Relaxed crystal structures

Pb31MnSe32 (Pm-3m), relaxed in r2SCAN+rVV10:
{"group": "Pm-3m", "cell": {"a": 12.242}, "sites": [["Pb", "1a", 0, 0, 0], ["Pb", "3c", 0, 0.5, 0.5], ["Pb", "3d", 0.5, 0, 0], ["Pb", "12i", 0, 0.2502, 0.2502], ["Pb", "12j", 0.5, 0.2519, 0.2519], ["Mn", "1b", 0.5, 0.5, 0.5], ["Se", "6e", 0.2503, 0, 0], ["Se", "6f", 0.2673, 0.5, 0.5], ["Se", "8g", 0.2501, 0.2501, 0.2501], ["Se", "12h", 0.2513, 0.5, 0]]}

KPb31Se32 (Pm-3m), relaxed in r2SCAN+rVV10:
{"group": "Pm-3m", "cell": {"a": 12.274}, "sites": [["K", "1a", 0, 0, 0], ["Pb", "1b", 0.5, 0.5, 0.5], ["Pb", "3c", 0, 0.5, 0.5], ["Pb", "3d", 0.5, 0, 0], ["Pb", "12i", 0, 0.2478, 0.2478], ["Pb", "12j", 0.5, 0.2492, 0.2492], ["Se", "6e", 0.2555, 0, 0], ["Se", "6f", 0.2503, 0.5, 0.5], ["Se", "8g", 0.2502, 0.2502, 0.2502], ["Se", "12h", 0.251, 0.5, 0]]}

Pb31CoSe32 (P4/mmm), relaxed in r2SCAN+rVV10:
{"group": "P4/mmm", "cell": {"a": 17.289, "c": 12.243}, "sites": [["Pb", "1a", 0, 0, 0], ["Pb", "1c", 0.5, 0.5, 0], ["Pb", "2e", 0, 0.5, 0.5], ["Pb", "2f", 0, 0.5, 0], ["Pb", "4j", 0.2501, 0.2501, 0], ["Pb", "4k", 0.2484, 0.2484, 0.5], ["Pb", "4l", 0.2497, 0, 0], ["Pb", "4m", 0.2475, 0, 0.5], ["Pb", "4n", 0.2506, 0.5, 0], ["Pb", "4o", 0.2533, 0.5, 0.5], ["Pb", "8r", 0.1232, 0.1232, 0.2514], ["Pb", "8r", 0.3768, 0.3768, 0.252], ["Pb", "16u", 0.1253, 0.3748, 0.2499], ["Co", "1b", 0, 0, 0.5], ["Co", "1d", 0.5, 0.5, 0.5], ["Se", "2g", 0, 0, 0.2648], ["Se", "2h", 0.5, 0.5, 0.2631], ["Se", "4i", 0, 0.5, 0.2506], ["Se", "4j", 0.1245, 0.1245, 0], ["Se", "4j", 0.3754, 0.3754, 0], ["Se", "4k", 0.1115, 0.1115, 0.5], ["Se", "4k", 0.3892, 0.3892, 0.5], ["Se", "8p", 0.1252, 0.3749, 0], ["Se", "8q", 0.1261, 0.3739, 0.5], ["Se", "8r", 0.25, 0.25, 0.2522], ["Se", "8s", 0.25, 0, 0.2503], ["Se", "8t", 0.25, 0.5, 0.2503]]}

LiPb31Se32 (Pm-3m), no spin, relaxed in r2SCAN+rVV10:
{"group": "Pm-3m", "cell": {"a": 12.236}, "sites": [["Li", "1a", 0, 0, 0], ["Pb", "1b", 0.5, 0.5, 0.5], ["Pb", "3c", 0, 0.5, 0.5], ["Pb", "3d", 0.5, 0, 0], ["Pb", "12i", 0, 0.2467, 0.2467], ["Pb", "12j", 0.5, 0.2491, 0.2491], ["Se", "6e", 0.2441, 0, 0], ["Se", "6f", 0.2501, 0.5, 0.5], ["Se", "8g", 0.2501, 0.2501, 0.2501], ["Se", "12h", 0.2501, 0.5, 0]]}

SrPb31Se32 (Pm-3m), no spin, relaxed in r2SCAN+rVV10:
{"group": "Pm-3m", "cell": {"a": 12.289}, "sites": [["Sr", "1a", 0, 0, 0], ["Pb", "1b", 0.5, 0.5, 0.5], ["Pb", "3c", 0, 0.5, 0.5], ["Pb", "3d", 0.5, 0, 0], ["Pb", "12i", 0, 0.2502, 0.2502], ["Pb", "12j", 0.5, 0.25, 0.25], ["Se", "6e", 0.2506, 0, 0], ["Se", "6f", 0.2501, 0.5, 0.5], ["Se", "8g", 0.25, 0.25, 0.25], ["Se", "12h", 0.2503, 0.5, 0]]}

Pb31GeSe32 (Pm-3m), no spin, relaxed in r2SCAN+rVV10:
{"group": "Pm-3m", "cell": {"a": 12.252}, "sites": [["Pb", "1a", 0, 0, 0], ["Pb", "3c", 0, 0.5, 0.5], ["Pb", "3d", 0.5, 0, 0], ["Pb", "12i", 0, 0.2501, 0.2501], ["Pb", "12j", 0.5, 0.2512, 0.2512], ["Ge", "1b", 0.5, 0.5, 0.5], ["Se", "6e", 0.2502, 0, 0], ["Se", "6f", 0.2603, 0.5, 0.5], ["Se", "8g", 0.25, 0.25, 0.25], ["Se", "12h", 0.2509, 0.5, 0]]}

NaPb31Se32 (Pm-3m), relaxed in r2SCAN+rVV10:
{"group": "Pm-3m", "cell": {"a": 12.249}, "sites": [["Na", "1a", 0, 0, 0], ["Pb", "1b", 0.5, 0.5, 0.5], ["Pb", "3c", 0, 0.5, 0.5], ["Pb", "3d", 0.5, 0, 0], ["Pb", "12i", 0, 0.2472, 0.2472], ["Pb", "12j", 0.5, 0.2491, 0.2491], ["Se", "6e", 0.2486, 0, 0], ["Se", "6f", 0.2502, 0.5, 0.5], ["Se", "8g", 0.2502, 0.2502, 0.2502], ["Se", "12h", 0.2504, 0.5, 0]]}

Pb31VSe32 (Pm-3m), relaxed in r2SCAN+rVV10:
{"group": "Pm-3m", "cell": {"a": 12.239}, "sites": [["Pb", "1a", 0, 0, 0], ["Pb", "3c", 0, 0.5, 0.5], ["Pb", "3d", 0.5, 0, 0], ["Pb", "12i", 0, 0.2502, 0.2502], ["Pb", "12j", 0.5, 0.2521, 0.2521], ["V", "1b", 0.5, 0.5, 0.5], ["Se", "6e", 0.2504, 0, 0], ["Se", "6f", 0.2692, 0.5, 0.5], ["Se", "8g", 0.2501, 0.2501, 0.2501], ["Se", "12h", 0.2516, 0.5, 0]]}

Pb31FeSe32 (Pm-3m), relaxed in r2SCAN+rVV10:
{"group": "Pm-3m", "cell": {"a": 12.235}, "sites": [["Pb", "1a", 0, 0, 0], ["Pb", "3c", 0, 0.5, 0.5], ["Pb", "3d", 0.5, 0, 0], ["Pb", "12i", 0, 0.2502, 0.2502], ["Pb", "12j", 0.5, 0.2524, 0.2524], ["Fe", "1b", 0.5, 0.5, 0.5], ["Se", "6e", 0.2504, 0, 0], ["Se", "6f", 0.2708, 0.5, 0.5], ["Se", "8g", 0.2501, 0.2501, 0.2501], ["Se", "12h", 0.2516, 0.5, 0]]}

Pb31VSe32 (Pm-3m), relaxed in LDA:
{"group": "Pm-3m", "cell": {"a": 12.035}, "sites": [["Pb", "1a", 0, 0, 0], ["Pb", "3c", 0, 0.5, 0.5], ["Pb", "3d", 0.5, 0, 0], ["Pb", "12i", 0, 0.25, 0.25], ["Pb", "12j", 0.5, 0.252, 0.252], ["V", "1b", 0.5, 0.5, 0.5], ["Se", "6e", 0.2505, 0, 0], ["Se", "6f", 0.2772, 0.5, 0.5], ["Se", "8g", 0.2501, 0.2501, 0.2501], ["Se", "12h", 0.2521, 0.5, 0]]}
